Relaxed structures: R-3 MgPSe3(0001) on Pbam Ca2SnO4(010)

1 cell of MgPSe3(0001) on 2 of Ca2SnO4(010), with [11-20] along [001]; the film is strained by +3.8% and +2.2% in the plane and −1.6% along its normal. The learned potential PET-MAD placed the film on the substrate, for up to three pairs of terminations. DFT then relaxed up to 6 Å on each side of the interface, with the rest of the substrate held and the rest of the film rigid, and the same atoms of each slab alone.

The interface (16 Ca, 6 Mg, 32 O, 6 P, 18 Se and 8 Sn atoms), relaxed in r2SCAN+rVV10:
86
Lattice="-6.5358 0 0 -3.2679 -5.7479 0 0 0 50.4" pbc="T T F"
O -6.536 -4.664 6.584
O -3.268 -4.664 6.584
Sn -4.903 -0.036 7.195
Sn -1.635 -0.036 7.195
O -6.536 -1.327 7.563
O -3.268 -1.327 7.563
Ca -6.536 -3.281 8.765
Ca -3.268 -3.281 8.765
O -8.171 -4.953 9.02
O -4.904 -4.953 9.02
O -4.904 -2.093 10.031
O -1.636 -2.093 10.031
Ca -6.537 -0.406 10.217
Ca -3.269 -0.406 10.217
O -6.536 -4.179 11.463
O -3.268 -4.179 11.463
Sn -4.902 -2.874 11.905
Sn -1.634 -2.874 11.905
O -6.536 -1.569 12.38
O -3.268 -1.569 12.38
Ca -6.536 -5.345 13.664
Ca -3.268 -5.345 13.664
O -8.17 -3.66 13.776
O -4.902 -3.66 13.776
O -4.902 -0.786 14.875
O -1.634 -0.786 14.875
Ca -6.536 -2.471 14.987
Ca -3.268 -2.471 14.987
O -6.536 -4.443 16.27
O -3.268 -4.443 16.27
Sn -4.902 0 16.745
Sn -1.634 0 16.745
O -6.536 -1.305 17.22
O -3.268 -1.305 17.22
Ca -6.536 -3.277 18.504
Ca -3.268 -3.277 18.504
O -8.17 -4.962 18.616
O -4.902 -4.962 18.616
O -4.901 -2.089 19.697
O -1.631 -2.089 19.698
Ca -6.534 -0.402 19.82
Ca -3.267 -0.402 19.822
O -6.533 -4.168 21.107
O -3.265 -4.167 21.108
Sn -4.901 -2.865 21.568
Sn -1.628 -2.863 21.569
O -6.531 -1.559 22.025
O -3.265 -1.555 22.018
Ca -3.26 -5.304 23.333
Ca -6.533 -5.288 23.351
O -8.162 -3.591 23.473
O -4.901 -3.592 23.475
Ca -3.263 -2.198 24.412
Ca -6.528 -2.209 24.493
O -4.896 -0.694 24.488
O -1.627 -0.702 24.469
Se -0.277 -0.296 27.102
Se -6.82 -4.221 27.227
Se -3.618 -2.24 27.37
P -4.697 -0.312 27.726
Mg -1.351 -2.194 28.918
Mg -4.674 -4.198 28.991
P -4.652 -0.296 29.954
Se -2.417 -4.192 30.569
Se -5.732 -2.124 30.587
Se -2.536 -0.334 30.604
Se -6.755 -4.094 33.854
Se -3.541 -2.284 33.857
Se -0.321 -0.245 33.86
P -4.626 -4.123 34.435
Mg -4.625 -0.289 35.509
Mg -1.358 -2.21 35.566
P -4.627 -4.125 36.645
Se -2.496 -4.153 37.222
Se -5.663 -2.256 37.216
Se -2.448 -0.217 37.219
Se -6.816 -4.078 40.46
Se -3.458 -2.204 40.456
Se -0.261 -0.372 40.458
P -1.331 -2.217 41.038
Mg -4.599 -4.129 42.128
Mg -4.599 -0.305 42.143
P -1.334 -2.213 43.244
Se -2.396 -4.065 43.814
Se -5.741 -2.22 43.819
Se -2.387 -0.355 43.817

The strained slab of R-3 MgPSe3(0001) alone (6 Mg, 6 P and 18 Se atoms), relaxed in r2SCAN+rVV10:
30
Lattice="-6.5358 0 0 -3.2679 -5.7479 0 0 0 30.24" pbc="T T F"
Se -6.829 -4.194 6.842
Se -3.577 -2.151 6.842
Se -0.224 -0.287 6.838
P -4.632 -0.295 7.414
Mg -4.629 -4.125 8.533
Mg -1.361 -2.206 8.511
P -4.628 -0.291 9.621
Se -2.408 -4.178 10.195
Se -5.7 -2.136 10.201
Se -2.5 -0.305 10.2
Se -6.732 -4.098 13.437
Se -3.518 -2.287 13.44
Se -0.298 -0.249 13.443
P -4.603 -4.127 14.018
Mg -1.335 -2.213 15.149
Mg -4.602 -0.292 15.092
P -4.604 -4.129 16.228
Se -2.473 -4.156 16.805
Se -5.64 -2.259 16.799
Se -2.425 -0.22 16.802
Se -6.793 -4.081 20.043
Se -3.436 -2.208 20.039
Se -0.238 -0.375 20.041
P -1.309 -2.221 20.621
Mg -4.576 -4.132 21.711
Mg -4.576 -0.308 21.726
P -1.312 -2.216 22.827
Se -2.373 -4.068 23.397
Se -5.718 -2.223 23.402
Se -2.364 -0.358 23.4

The interface (16 Ca, 6 Mg, 32 O, 6 P, 18 Se and 8 Sn atoms), relaxed in r2SCAN+rVV10:
86
Lattice="-6.5358 0 0 -3.2679 -5.7479 0 0 0 50.4" pbc="T T F"
O -4.905 -1.869 6.547
O -1.637 -1.869 6.547
Ca -6.538 -0.511 6.783
Ca -3.27 -0.511 6.783
O -6.536 -4.233 7.852
O -3.268 -4.233 7.852
Sn -8.17 -2.897 8.282
Sn -4.902 -2.897 8.282
O -6.537 -1.609 8.863
O -3.268 -1.609 8.863
Ca -6.535 -5.338 10.104
Ca -3.267 -5.338 10.104
O -8.17 -3.673 10.164
O -4.902 -3.673 10.164
O -4.903 -0.788 11.281
O -1.635 -0.788 11.281
Ca -6.536 -2.471 11.377
Ca -3.268 -2.471 11.377
O -6.536 -4.443 12.661
O -3.268 -4.443 12.661
Sn -4.902 0 13.136
Sn -1.634 0 13.136
O -6.536 -1.305 13.611
O -3.268 -1.305 13.611
Ca -6.536 -3.277 14.895
Ca -3.268 -3.277 14.895
O -8.17 -4.962 15.006
O -4.902 -4.962 15.006
O -4.902 -2.088 16.106
O -1.634 -2.088 16.106
Ca -6.536 -0.403 16.218
Ca -3.268 -0.403 16.218
O -6.536 -4.179 17.501
O -3.268 -4.179 17.501
Sn -4.902 -2.874 17.976
Sn -1.634 -2.874 17.976
O -6.536 -1.569 18.451
O -3.268 -1.569 18.451
Ca -6.533 -5.339 19.756
Ca -3.264 -5.336 19.752
O -8.169 -3.656 19.837
O -4.898 -3.656 19.838
Ca -6.532 -2.454 20.996
Ca -3.264 -2.457 21.015
O -4.899 -0.788 20.968
O -1.627 -0.786 20.966
O -6.532 -4.472 22.257
O -3.258 -4.46 22.288
Sn -4.895 -0.009 22.849
Sn -1.627 -0.007 22.845
O -6.53 -1.327 23.275
O -3.26 -1.341 23.277
Ca -6.529 -3.348 24.307
Ca -3.258 -3.35 24.377
O -8.152 -4.74 24.596
O -4.903 -4.728 24.581
Se -3.456 -4.996 27.198
Se -3.499 -1.1 27.242
Se -6.793 -3.094 27.339
P -7.87 -5.004 27.771
Mg -4.532 -3.082 28.965
Mg -1.323 -1.115 28.968
P -7.832 -4.996 29.994
Se -5.714 -4.994 30.622
Se -2.338 -3.145 30.616
Se -5.631 -1.084 30.607
Se -3.491 -4.949 33.893
Se -6.658 -3.05 33.887
Se -3.443 -1.24 33.89
P -4.528 -3.079 34.468
Mg -7.795 -4.993 35.542
Mg -1.261 -1.165 35.599
P -4.53 -3.081 36.678
Se -5.565 -1.211 37.249
Se -5.618 -4.92 37.252
Se -2.399 -3.109 37.255
Se -3.431 -5.075 40.491
Se -6.719 -3.033 40.493
Se -3.361 -1.16 40.489
P -1.234 -1.173 41.071
Mg -7.769 -5.008 42.176
Mg -4.502 -3.084 42.161
P -1.237 -1.169 43.277
Se -2.298 -3.021 43.847
Se -5.557 -5.059 43.85
Se -5.644 -1.175 43.852

The interface (16 Ca, 6 Mg, 32 O, 6 P, 18 Se and 8 Sn atoms), relaxed in r2SCAN+rVV10:
86
Lattice="-6.5358 0 0 -3.2679 -5.7479 0 0 0 50.4" pbc="T T F"
O -8.17 -5.042 6.79
O -4.902 -5.042 6.79
Ca -6.535 -3.573 6.792
Ca -3.267 -3.573 6.792
O -4.902 -2.159 7.769
O -1.634 -2.159 7.769
Ca -6.535 -0.454 7.918
Ca -3.267 -0.454 7.918
O -6.537 -4.192 9.238
O -3.269 -4.192 9.238
Sn -8.17 -2.888 9.674
Sn -4.902 -2.888 9.674
O -6.536 -1.583 10.148
O -3.268 -1.583 10.148
Ca -6.536 -5.345 11.431
Ca -3.268 -5.345 11.431
O -8.17 -3.66 11.543
O -4.902 -3.66 11.543
O -4.902 -0.786 12.642
O -1.634 -0.786 12.642
Ca -6.536 -2.471 12.754
Ca -3.268 -2.471 12.754
O -6.536 -4.443 14.037
O -3.268 -4.443 14.037
Sn -4.902 0 14.512
Sn -1.634 0 14.512
O -6.536 -1.305 14.988
O -3.268 -1.305 14.988
Ca -6.536 -3.277 16.271
Ca -3.268 -3.277 16.271
O -8.17 -4.962 16.383
O -4.902 -4.962 16.383
O -4.902 -2.088 17.482
O -1.634 -2.088 17.482
Ca -6.536 -0.403 17.594
Ca -3.268 -0.403 17.594
O -6.536 -4.179 18.877
O -3.268 -4.179 18.877
Sn -4.902 -2.874 19.353
Sn -1.634 -2.874 19.353
O -6.535 -1.569 19.794
O -3.27 -1.569 19.795
Ca -6.541 -5.346 21.046
Ca -3.267 -5.345 21.05
O -8.169 -3.653 21.227
O -4.905 -3.653 21.23
O -4.906 -0.791 22.248
O -1.637 -0.779 22.224
Ca -6.542 -2.471 22.49
Ca -3.267 -2.47 22.487
O -6.542 -4.431 23.719
O -3.256 -4.436 23.7
Sn -8.173 -5.726 24.084
Sn -4.907 -5.705 24.053
O -6.568 -1.132 24.613
O -3.257 -1.142 24.599
Se -4.722 -3.991 27.003
Se -1.492 -2.17 27.02
Se -4.785 -0.057 27.081
P -2.599 -3.952 27.64
Mg -5.907 -2.121 28.727
Mg -2.558 -0.172 28.698
P -2.626 -3.994 29.842
Se -7.034 -4.02 30.426
Se -3.682 -2.127 30.391
Se -0.42 -0.1 30.411
Se -4.839 -3.946 33.689
Se -1.47 -2.047 33.683
Se -4.791 -0.237 33.685
P -5.876 -2.076 34.263
Mg -2.607 -3.99 35.338
Mg -2.608 -0.162 35.394
P -5.877 -2.078 36.473
Se -6.966 -3.917 37.048
Se -0.377 -0.208 37.044
Se -3.746 -2.106 37.05
Se -4.779 -4.072 40.287
Se -1.53 -2.03 40.289
Se -4.709 -0.157 40.285
P -2.582 -0.17 40.866
Mg -2.581 -4.005 41.971
Mg -5.849 -2.081 41.956
P -2.584 -0.166 43.073
Se -6.905 -4.056 43.646
Se -3.646 -2.018 43.642
Se -0.455 -0.172 43.647
